Relaxed structures from a DFT study of a regular Hf-O bond near the interface of amorphous HfO2 on amorphous InGa3Zn2O8

They can include metastable forms and reference structures, such as a clean host or a free molecule. Learned potentials proposed many of the starting structures, and made any amorphous part.

A reaction's end (FGa30HHf40In10O160Zn20), relaxed in r2SCAN:
262
Lattice="11 0 0 0 11 0 0 0 25.96" pbc="T T T"
O 6.303 8.368 0.01
Ga 0.866 4.826 0.248
O 0.92 1.289 0.295
O 4.344 10.966 0.688
O 4.552 5.731 0.765
Ga 1.872 9.192 0.773
O 0.442 8.069 0.863
O 3.524 8.391 0.945
Zn 4.814 1.875 1.001
O 10.283 5.821 0.979
In 9.684 2.466 1.091
O 7.755 9.924 1.303
Zn 7.316 0.812 1.703
O 1.853 5.503 1.717
O 7.206 5.85 1.728
Zn 7.108 7.946 1.777
In 9.822 9.777 1.823
O 1.048 10.378 1.969
Ga 1.46 1.301 2.13
O 6.274 2.605 2.146
Zn 5.741 4.554 2.087
Ga 4.569 9.762 2.114
O 3.212 2.028 2.204
O 0.585 3.002 2.33
Ga 0.516 6.757 2.294
O 9.398 0.851 2.445
O 9.045 7.766 2.382
In 3.524 6.733 2.5
O 8.933 3.73 2.603
Ga 8.918 5.624 2.551
Zn 2.68 3.834 2.7
O 5.276 8.073 2.896
O 5.828 0.04 2.991
O 1.756 7.918 3.052
O 4.279 4.871 3.403
O 3.377 10.169 3.471
Zn 7.576 2.848 3.649
O 10.627 5.791 3.6
Zn 4.097 1.002 3.724
Ga 1.53 9.69 3.768
Ga 0.172 4.036 3.858
O 10.333 9.644 3.992
O 1.217 0.766 4.079
O 8.196 6.052 4.315
In 10.119 0.79 4.5
O 1.911 4.194 4.546
In 9.097 7.947 4.52
Ga 6.794 10.651 4.484
Ga 5.519 7.898 4.736
O 7.153 8.892 4.736
O 8.052 0.986 4.931
O 3.407 6.845 4.871
O 10.263 2.948 5.029
O 6.625 3.551 5.114
Ga 3.458 5.009 5.177
O 3.723 1.973 5.277
Ga 7.223 5.187 5.56
O 1.634 9.285 5.597
O 5.878 6.418 5.716
O 5.892 0.24 5.972
In 1.931 1.285 6.029
Ga 2.769 7.989 6.134
Zn 5.088 2.906 6.191
O 4.585 8.678 6.319
O 9.767 7.902 6.476
O 10.846 0.334 6.558
Zn 0.041 9.323 6.703
Ga 7.479 1.115 6.771
Ga 10.45 3.405 6.798
O 4.075 4.516 6.855
Ga 4.753 10.372 7.1
O 1.073 2.684 7.314
O 7.938 5.193 7.284
O 10.537 5.15 7.294
O 3.044 0.009 7.381
Zn 5.665 7.21 7.423
O 6.328 2.318 7.58
O 9.1 2.313 7.563
Ga 9.125 6.618 7.632
O 2.041 7.428 7.721
O 8.333 10.75 7.769
Ga 9.945 0.624 8.21
O 7.415 7.649 8.215
Zn 0.928 5.879 8.294
O 5.791 10.4 8.599
In 7.7 3.604 8.682
O 0.401 9.827 8.664
Ga 4.203 4.658 8.794
Ga 7.456 9.418 8.848
O 4.55 6.651 8.887
Ga 2.211 10.34 8.894
Zn 1.769 2.665 9.029
O 3.775 2.856 9.148
Zn 5.474 1.524 9.177
O 10.212 6.905 9.215
Ga 2.857 7.388 9.459
O 6.011 4.617 9.588
O 2.375 5.46 9.603
O 3.475 9.177 9.562
O 1.955 0.781 9.96
O 9.92 1.008 10.038
Ga 10.726 8.702 10.024
O 7.186 2.039 10.079
O 8.948 9.334 10.124
In 6.326 6.636 10.197
O 8.867 4.163 10.441
O 6.43 8.828 10.473
O 1.35 7.846 10.6
Ga 9.56 5.874 10.68
Ga 4.873 9.883 10.674
O 4.846 0.704 10.779
O 1.13 3.144 10.762
Ga 8.316 0.924 11.013
Zn 0.506 0.461 11.149
In 3.322 1.998 11.207
O 8.152 6.862 11.179
Ga 1.843 4.803 11.426
Zn 7.212 3.462 11.544
O 3.545 4.029 11.681
O 10.981 5.332 11.683
Ga 7.954 8.804 11.686
O 0.091 9.616 11.848
O 5.069 6.7 11.861
In 10.263 3.148 12.019
O 7.689 10.676 12.206
O 4.52 9.373 12.386
O 8.341 2.102 12.495
Ga 4.724 5.08 12.524
Ga 1.141 8.049 12.495
O 10.966 1.297 12.816
O 2.11 6.331 12.821
O 2.792 0.938 12.911
O 6.228 4.137 12.959
Zn 5.689 8.063 13.202
O 1.275 3.729 13.326
O 10.583 7.423 13.388
O 7.593 8.24 13.376
Zn 10.363 10.413 13.461
Zn 3.46 10.229 13.624
O 9.693 4.214 13.794
Hf 0.237 5.535 13.864
Hf 7.396 0.803 14.085
Hf 1.551 1.944 14.101
O 2.104 8.629 14.058
O 4.285 5.254 14.367
Zn 8.909 7.46 14.546
O 5.71 2.027 14.685
Hf 3.167 6.935 14.721
O 8.916 10.686 14.726
Hf 5.725 4.021 15.029
O 4.903 7.954 14.969
O 0.528 10.819 15.038
O 8.446 2.149 15.322
O 6.112 10.619 15.268
O 1.643 5.678 15.362
O 3.022 2.458 15.481
O 3.297 10.589 15.508
O 7.306 5.083 15.563
O 10.048 5.98 15.594
O 0.388 2.215 15.752
Hf 9.107 4.107 15.792
Hf 9.927 0.87 16.096
Hf 4.579 1.007 16.102
Hf 1.557 9.482 16.143
O 7.921 7.891 16.161
Hf 6.143 8.866 16.44
O 2.67 7.684 16.613
O 10.974 8.141 16.682
O 5.386 3.943 17.004
O 10.934 4.151 17.032
Hf 1.814 3.033 17.139
Hf 0.66 6.242 17.067
O 10.082 10.408 17.486
O 5.921 1.208 17.602
O 5.433 7.2 17.551
O 8.407 4.294 17.694
Hf 9.127 8.508 17.747
Hf 6.817 5.659 17.785
O 3.472 1.899 17.881
O 9.484 1.86 17.866
O 4.916 9.724 17.945
O 7.47 9.709 17.9
O 2.175 10.139 17.858
O 2.16 4.871 18.012
Hf 3.623 8.128 18.466
O 1.021 1.861 18.553
O 8.206 6.861 18.665
Hf 5.258 2.85 18.78
Hf 10.029 3.672 18.873
O 10.721 5.797 18.875
O 1.63 7.584 19.031
Hf 9.967 0.431 19.246
Hf 6.339 10.919 19.201
Hf 2.602 0.529 19.314
O 6.013 4.805 19.389
O 10.12 8.43 19.533
O 3.808 6.503 19.714
O 6.885 2.11 19.782
Hf 1.749 5.675 19.908
O 4.58 0.934 19.993
O 0.679 10.789 20.049
O 3.175 9.495 20.135
O 8.273 10.815 20.13
O 8.815 4.547 20.235
O 0.665 3.936 20.294
O 4.192 3.416 20.429
Hf 9.441 6.527 20.422
O 9.792 2.108 20.466
Hf 0.947 8.824 20.664
O 6.062 9.67 20.871
O 2.296 1.623 21.169
Hf 4.72 5.3 21.151
Hf 7.633 3.231 21.267
O 0.376 6.773 21.275
O 7.972 7.645 21.292
Hf 0.5 2.365 21.524
O 2.617 5.385 21.711
Hf 7.99 9.602 21.788
Hf 4.325 8.988 21.878
O 10.075 9.382 21.86
Hf 4.208 1.968 21.961
O 6.626 4.864 21.961
O 2.491 8.037 22.013
O 5.281 7.128 22.071
F 1.386 10.114 22.392
O 6.241 2.108 22.5
O 9.13 5.702 22.46
O 4.293 10.937 22.53
O 4.255 3.909 22.917
Hf 7.223 6.63 22.919
O 8.709 2.841 22.956
Hf 1.652 6.582 23.044
O 0.49 3.621 23.085
O 0.221 1.101 23.343
O 8.597 10.77 23.434
O 7.159 8.662 23.502
Hf 10.668 10.144 23.572
Hf 9.641 4.419 23.896
O 0.375 8.154 23.89
O 3.147 1.65 24.031
O 4.194 8.924 24.062
Hf 7.154 2.169 24.376
O 3.153 6.305 24.39
O 5.831 5.909 24.493
Hf 1.292 2.308 24.588
O 0.328 5.759 24.576
Hf 4.054 10.876 24.558
O 6.1 0.283 24.691
O 8.52 6.521 24.726
Hf 4.196 4.446 24.782
O 8.058 3.886 25.119
Hf 7.548 9.915 25.12
O 1.931 10.26 25.199
Hf 4.66 7.415 25.341
Hf 10.23 7.366 25.333
O 5.454 2.944 25.398
O 9.629 9.407 25.406
O 10.695 3.454 25.549
O 2.363 3.869 25.491
H 1.517 0.087 25.661
Zn 7.242 5.467 25.831
O 8.234 1.253 25.892

A reaction's end (FGa30HHf40In10O160Zn20), relaxed in r2SCAN:
262
Lattice="11 0 0 0 11 0 0 0 25.96" pbc="T T T"
O 6.294 8.37 0.009
Ga 0.863 4.837 0.246
O 0.661 1.36 0.432
Ga 1.828 9.375 0.572
O 4.532 5.724 0.743
O 4.294 10.979 0.674
O 0.509 8.102 0.835
O 3.454 8.442 0.911
Zn 4.792 1.872 1.003
O 10.279 5.862 0.981
In 9.746 2.432 1.117
O 7.748 9.941 1.291
Zn 7.305 0.827 1.71
O 1.841 5.525 1.705
O 7.195 5.869 1.73
Zn 7.101 7.973 1.784
In 9.825 9.805 1.823
O 1.063 10.38 1.964
Zn 5.729 4.569 2.093
Ga 4.516 9.762 2.096
Ga 1.433 1.312 2.165
O 3.188 2.032 2.203
O 6.238 2.615 2.152
Ga 0.507 6.794 2.28
O 0.618 3.062 2.406
O 9.048 7.794 2.361
O 9.353 0.85 2.481
Ga 8.916 5.616 2.538
In 3.48 6.767 2.467
O 8.913 3.727 2.568
Zn 2.653 3.846 2.723
O 5.246 8.076 2.862
O 5.807 0.043 2.976
O 1.722 7.869 3.157
O 4.26 4.906 3.39
O 3.372 10.165 3.493
Zn 7.567 2.864 3.63
O 10.608 5.816 3.59
Zn 4.089 1.006 3.715
Ga 1.525 9.669 3.746
Ga 0.187 4.091 3.91
O 10.331 9.649 4
O 1.196 0.774 4.082
O 8.189 6.053 4.3
In 10.105 0.801 4.511
In 9.08 7.953 4.502
Ga 6.771 10.648 4.474
O 1.921 4.273 4.595
Ga 5.463 7.881 4.715
O 7.116 8.883 4.706
O 8.039 0.978 4.94
O 3.482 6.907 4.876
O 10.254 2.975 5.039
O 6.625 3.555 5.109
Ga 3.491 5.06 5.176
O 3.711 1.978 5.27
Ga 7.228 5.191 5.556
O 1.641 9.333 5.605
O 5.896 6.429 5.72
O 5.885 0.248 5.972
In 1.926 1.274 6.025
Ga 2.772 8.03 6.128
Zn 5.083 2.907 6.178
O 4.588 8.696 6.344
O 9.753 7.913 6.466
O 10.835 0.345 6.561
Zn 0.026 9.335 6.677
Ga 7.473 1.118 6.766
Ga 10.45 3.408 6.809
O 4.097 4.533 6.852
Ga 4.752 10.387 7.106
O 1.07 2.678 7.316
O 7.944 5.197 7.283
O 10.54 5.157 7.296
O 3.049 0.036 7.396
Zn 5.668 7.236 7.414
O 6.329 2.326 7.578
O 9.102 2.321 7.579
Ga 9.13 6.624 7.622
O 2.046 7.435 7.708
O 8.332 10.764 7.782
Ga 9.949 0.635 8.216
O 7.417 7.654 8.224
Zn 0.939 5.889 8.274
O 5.793 10.408 8.607
In 7.701 3.612 8.684
O 0.4 9.841 8.657
Ga 4.217 4.672 8.781
Ga 7.46 9.427 8.847
O 4.557 6.664 8.885
Ga 2.207 10.354 8.894
Zn 1.771 2.678 9.026
O 3.779 2.871 9.141
Zn 5.49 1.524 9.171
O 10.214 6.916 9.209
Ga 2.862 7.4 9.443
O 6.017 4.626 9.592
O 2.378 5.474 9.595
O 3.473 9.188 9.557
O 1.961 0.793 9.969
Ga 10.729 8.71 10.01
O 9.934 1.019 10.05
O 7.192 2.052 10.09
O 8.954 9.347 10.126
In 6.34 6.648 10.181
O 8.873 4.168 10.449
O 6.437 8.837 10.473
O 1.353 7.858 10.59
Ga 9.567 5.881 10.67
Ga 4.879 9.89 10.659
O 4.862 0.711 10.777
O 1.136 3.163 10.763
Ga 8.323 0.928 11.007
Zn 0.52 0.476 11.165
In 3.346 2.019 11.18
O 8.161 6.869 11.179
Ga 1.853 4.83 11.413
Zn 7.237 3.47 11.565
O 3.55 4.046 11.677
O 10.985 5.349 11.683
Ga 7.959 8.809 11.68
O 0.101 9.629 11.842
O 5.1 6.698 11.863
In 10.286 3.145 12.015
O 7.695 10.684 12.205
O 4.515 9.368 12.37
O 8.374 2.097 12.499
Ga 4.757 5.074 12.508
Ga 1.15 8.065 12.482
O 2.11 6.351 12.809
O 2.842 0.975 12.903
O 0.021 1.311 12.854
O 6.227 4.105 12.985
Zn 5.694 8.07 13.198
O 1.294 3.767 13.329
O 10.595 7.45 13.397
O 7.595 8.255 13.371
Zn 10.359 10.415 13.449
Zn 3.485 10.252 13.607
O 9.701 4.215 13.787
Hf 0.229 5.553 13.856
Hf 7.427 0.806 14.078
Hf 1.636 2.006 14.088
O 2.124 8.632 14.054
O 4.274 5.253 14.342
Zn 8.933 7.517 14.537
O 5.762 2.015 14.697
Hf 3.174 6.923 14.7
O 8.911 10.673 14.729
O 4.905 7.952 14.968
Hf 5.658 3.996 15.054
O 0.463 10.701 15.056
O 8.515 2.143 15.321
O 1.637 5.682 15.346
O 6.123 10.606 15.279
O 3.129 2.552 15.452
O 3.273 10.643 15.477
O 7.247 5.064 15.587
O 10.036 5.986 15.592
O 0.534 2.084 15.787
Hf 9.067 4.134 15.767
Hf 9.959 0.839 16.095
Hf 4.622 0.99 16.094
O 7.941 7.912 16.146
Hf 1.575 9.431 16.089
Hf 6.15 8.845 16.442
O 2.686 7.642 16.605
O 10.989 8.127 16.702
O 5.372 3.904 17.042
O 10.934 4.103 16.976
Hf 1.858 3.015 17.132
Hf 0.662 6.22 17.059
O 10.02 10.391 17.509
O 5.938 1.18 17.627
O 5.444 7.163 17.552
O 8.407 4.258 17.69
O 3.487 1.832 17.828
Hf 6.792 5.603 17.816
Hf 9.12 8.481 17.76
O 2.208 10.091 17.812
O 9.542 1.842 17.874
O 7.445 9.649 17.944
O 4.908 9.695 17.943
O 2.155 4.848 18.004
Hf 3.63 8.087 18.459
O 1.089 1.862 18.592
O 8.196 6.818 18.659
Hf 5.232 2.797 18.819
Hf 10.044 3.659 18.843
O 10.729 5.752 18.863
O 1.632 7.555 19.022
Hf 2.605 0.455 19.217
Hf 6.341 10.886 19.224
Hf 9.98 0.419 19.259
O 5.989 4.739 19.426
O 10.117 8.385 19.545
O 3.802 6.454 19.703
O 6.86 2.077 19.824
Hf 1.764 5.655 19.911
O 4.538 0.917 19.989
O 0.709 10.718 19.968
O 3.185 9.455 20.119
O 8.29 10.796 20.13
O 8.826 4.523 20.217
O 0.692 3.904 20.314
Hf 9.437 6.505 20.424
O 9.759 2.11 20.483
O 4.102 3.364 20.454
Hf 0.95 8.783 20.654
O 6.078 9.69 20.919
Hf 4.716 5.276 21.179
O 2.192 1.438 21.322
Hf 7.655 3.23 21.272
O 0.382 6.74 21.266
O 7.99 7.648 21.29
Hf 0.369 2.46 21.626
O 2.619 5.383 21.723
H 2.009 0.594 21.823
Hf 8.04 9.599 21.811
Hf 4.334 8.98 21.884
O 10.136 9.406 21.877
Hf 4.276 1.984 22.026
O 6.635 4.849 21.964
O 5.288 7.115 22.03
O 2.472 8.047 22.026
F 1.445 10.198 22.331
O 9.128 5.697 22.44
O 6.248 2.093 22.509
O 4.222 10.945 22.525
O 4.289 3.931 22.926
Hf 7.227 6.629 22.921
O 8.738 2.855 22.958
Hf 1.641 6.575 23.058
O 0.48 3.652 23.163
O 0.21 1.119 23.337
O 7.196 8.652 23.506
O 8.636 10.759 23.451
Hf 10.719 10.15 23.629
O 0.381 8.164 23.887
O 3.143 1.701 24.009
Hf 9.608 4.463 23.951
O 4.251 8.909 24.025
Hf 7.136 2.171 24.419
O 3.139 6.298 24.392
O 5.819 5.938 24.48
O 0.327 5.79 24.59
Hf 3.922 10.856 24.566
O 6.082 0.285 24.696
Hf 1.256 2.197 24.714
O 8.546 6.49 24.718
Hf 4.164 4.448 24.812
O 1.929 10.334 24.995
O 7.998 3.91 25.104
Hf 7.525 9.938 25.123
O 5.432 2.951 25.407
Hf 4.642 7.435 25.352
Hf 10.237 7.394 25.36
O 9.643 9.422 25.423
O 2.338 3.824 25.511
O 10.661 3.501 25.556
Zn 7.21 5.5 25.834
O 8.229 1.27 25.899

A reaction's end (FGa30HHf40In10O160Zn20), relaxed in r2SCAN:
262
Lattice="11 0 0 0 11 0 0 0 25.96" pbc="T T T"
O 6.222 8.416 0.026
Ga 0.912 4.862 0.07
Ga 1.782 9.42 0.564
O 4.268 0.02 0.662
O 1.121 1.673 0.664
O 4.506 5.748 0.723
O 10.297 5.867 0.937
O 0.387 8.201 0.862
O 3.407 8.48 0.872
Zn 4.789 1.894 1.022
O 7.712 9.991 1.323
In 10.164 2.61 1.411
O 1.835 5.519 1.602
Zn 7.375 0.881 1.75
O 7.181 5.849 1.689
Zn 7.056 7.98 1.774
In 9.803 9.767 1.785
Zn 5.707 4.583 2.048
O 1.082 10.423 1.98
O 6.333 2.627 2.062
Ga 4.507 9.805 2.076
Ga 0.526 6.781 2.214
Ga 1.682 1.29 2.345
O 9.409 0.915 2.385
O 3.372 2.106 2.4
In 3.486 6.785 2.409
O 8.967 7.76 2.354
Ga 8.898 5.668 2.535
O 8.952 3.789 2.616
O 0.763 3.101 2.72
Zn 2.662 3.909 2.811
O 5.235 8.112 2.836
O 5.815 0.065 3.007
O 1.741 7.854 3.101
O 4.293 4.966 3.393
O 3.367 10.197 3.485
Zn 7.557 2.927 3.6
O 10.616 5.899 3.587
Ga 1.534 9.637 3.726
Zn 4.212 0.99 3.855
O 10.284 9.657 3.947
O 1.216 0.731 4.147
Ga 0.25 4.241 4.112
O 8.186 6.038 4.314
In 10.122 0.815 4.488
In 9.081 7.94 4.496
Ga 6.803 10.613 4.473
O 1.984 4.473 4.709
Ga 5.429 7.876 4.704
O 7.104 8.846 4.716
O 8.068 0.952 4.925
O 3.526 7.009 4.854
O 10.27 3.014 5.088
O 6.602 3.539 5.101
Ga 3.61 5.174 5.215
O 3.692 1.943 5.377
Ga 7.217 5.173 5.558
O 1.611 9.299 5.584
O 5.86 6.395 5.7
O 5.903 0.231 5.965
In 1.913 1.207 6.094
Zn 5.065 2.916 6.223
Ga 2.792 8.067 6.161
O 4.613 8.696 6.383
O 9.758 7.891 6.458
O 10.823 0.319 6.56
Zn 0.019 9.314 6.694
Ga 7.486 1.107 6.758
Ga 10.444 3.384 6.868
O 4.145 4.565 6.886
Ga 4.782 10.388 7.128
O 10.549 5.146 7.307
O 7.942 5.182 7.279
O 1.056 2.634 7.357
Zn 5.681 7.21 7.411
O 3.049 10.956 7.416
O 6.334 2.309 7.576
O 9.087 2.292 7.587
Ga 9.128 6.612 7.625
O 2.073 7.432 7.726
O 8.332 10.734 7.765
Ga 9.94 0.605 8.218
O 7.422 7.64 8.217
Zn 0.954 5.886 8.278
O 5.806 10.418 8.633
In 7.694 3.597 8.681
O 0.409 9.812 8.664
Ga 4.224 4.658 8.816
O 4.576 6.647 8.898
Ga 7.464 9.41 8.853
Ga 2.218 10.304 8.932
Zn 1.8 2.651 9.044
Zn 5.482 1.521 9.188
O 3.796 2.849 9.152
O 10.218 6.902 9.209
Ga 2.883 7.375 9.472
O 6.026 4.604 9.625
O 2.392 5.451 9.604
O 3.492 9.16 9.605
O 1.972 0.761 9.978
O 9.926 0.992 10.042
Ga 10.729 8.685 10.019
O 7.196 2.027 10.075
O 8.956 9.324 10.122
In 6.337 6.633 10.203
O 8.881 4.151 10.431
O 6.442 8.817 10.479
O 1.357 7.833 10.598
Ga 9.571 5.862 10.668
Ga 4.896 9.885 10.692
O 4.87 0.708 10.808
O 1.137 3.13 10.764
Ga 8.321 0.913 11.012
Zn 0.511 0.441 11.149
In 3.331 1.981 11.225
O 8.166 6.849 11.179
Ga 1.849 4.786 11.426
Zn 7.208 3.455 11.53
O 3.553 4.013 11.684
O 10.987 5.321 11.678
Ga 7.968 8.788 11.687
O 0.088 9.595 11.848
O 5.064 6.692 11.861
In 10.258 3.137 12.005
O 7.705 10.657 12.202
O 4.555 9.382 12.406
O 8.328 2.091 12.493
Ga 4.734 5.067 12.52
Ga 1.138 8.029 12.489
O 10.941 1.279 12.802
O 2.114 6.309 12.817
O 2.767 0.903 12.907
O 6.248 4.141 12.955
Zn 5.7 8.047 13.201
O 1.272 3.708 13.315
O 10.588 7.4 13.391
O 7.603 8.22 13.377
Zn 10.347 10.395 13.451
Zn 3.454 10.206 13.629
O 9.691 4.195 13.787
Hf 0.238 5.51 13.861
O 2.104 8.608 14.046
Hf 7.39 0.788 14.069
Hf 1.522 1.916 14.086
O 4.297 5.226 14.366
Zn 8.91 7.412 14.538
O 5.697 2.012 14.661
Hf 3.167 6.902 14.703
O 8.906 10.663 14.72
Hf 5.751 4.004 15.017
O 4.9 7.927 14.961
O 0.529 10.818 15.028
O 6.103 10.6 15.246
O 8.425 2.124 15.317
O 1.647 5.646 15.359
O 2.988 2.415 15.465
O 3.29 10.556 15.518
O 7.333 5.053 15.568
O 10.057 5.944 15.596
O 0.328 2.233 15.711
Hf 9.137 4.062 15.796
Hf 9.914 0.847 16.085
Hf 4.577 0.983 16.08
O 7.914 7.853 16.148
Hf 1.541 9.451 16.121
Hf 6.138 8.85 16.416
O 2.666 7.654 16.586
O 10.967 8.108 16.67
O 5.389 3.929 16.992
O 10.946 4.13 17.046
Hf 1.802 3.002 17.115
Hf 0.677 6.216 17.073
O 5.448 7.172 17.536
O 10.092 10.375 17.469
O 5.919 1.192 17.574
O 8.429 4.265 17.695
Hf 9.108 8.483 17.715
Hf 6.838 5.623 17.77
O 9.48 1.829 17.855
O 3.47 1.872 17.85
O 4.914 9.7 17.91
O 7.468 9.691 17.872
O 2.121 10.075 17.859
O 2.169 4.824 18.003
Hf 3.649 8.073 18.419
O 1.007 1.789 18.498
O 8.214 6.835 18.663
Hf 5.249 2.835 18.763
Hf 10.05 3.637 18.881
O 10.729 5.76 18.89
O 1.617 7.505 18.968
Hf 10.013 0.405 19.224
Hf 6.365 10.924 19.187
Hf 2.643 0.494 19.263
O 6.062 4.757 19.386
O 10.097 8.421 19.514
O 6.89 2.082 19.747
O 3.806 6.457 19.659
O 4.597 0.923 19.949
Hf 1.746 5.608 19.912
O 3.221 9.417 20.062
O 0.731 10.786 20.118
O 8.312 10.787 20.093
O 8.831 4.516 20.231
O 0.694 3.896 20.319
O 9.818 2.07 20.431
O 4.149 3.449 20.381
Hf 9.434 6.482 20.43
Hf 0.915 8.777 20.492
O 6.09 9.717 20.891
O 2.338 1.628 21.017
Hf 4.714 5.316 21.143
Hf 7.585 3.251 21.221
O 0.368 6.784 21.261
O 8.013 7.637 21.303
Hf 0.521 2.23 21.505
O 2.626 5.586 21.738
Hf 4.325 9.034 21.833
Hf 8.058 9.594 21.768
Hf 4.131 1.995 21.937
O 10.209 9.434 21.886
O 6.602 4.88 21.951
O 5.244 7.16 22.01
O 2.242 8.438 22.115
O 6.152 2.126 22.413
O 9.101 5.653 22.471
O 4.17 10.95 22.476
O 8.608 2.765 22.897
O 4.222 3.961 22.856
Hf 7.202 6.637 22.932
O 0.597 0.772 22.992
Hf 1.594 6.775 23.047
O 0.353 3.324 23.162
O 8.58 10.728 23.413
O 7.116 8.668 23.459
Hf 10.608 10.173 23.7
O 3.117 1.707 23.942
Hf 9.601 4.302 23.863
O 0.339 8.236 23.99
O 4.197 8.931 24.002
Hf 6.94 2.205 24.279
O 0.258 5.77 24.444
O 3.051 6.362 24.405
O 5.76 5.96 24.452
Hf 3.885 10.884 24.52
O 5.975 0.304 24.608
Hf 1.209 2.007 24.679
Hf 4.083 4.474 24.725
O 8.435 6.553 24.726
O 7.937 3.874 24.998
O 1.857 10.433 25.003
F 10.4 0.807 25.129
Hf 7.412 9.918 25.098
O 2.278 3.811 25.302
Hf 4.594 7.457 25.319
O 5.34 2.98 25.373
Hf 10.147 7.347 25.359
O 9.45 9.322 25.431
H 9.005 1.077 25.532
O 10.643 3.484 25.583
O 8.04 1.12 25.725
Zn 7.176 5.441 25.793
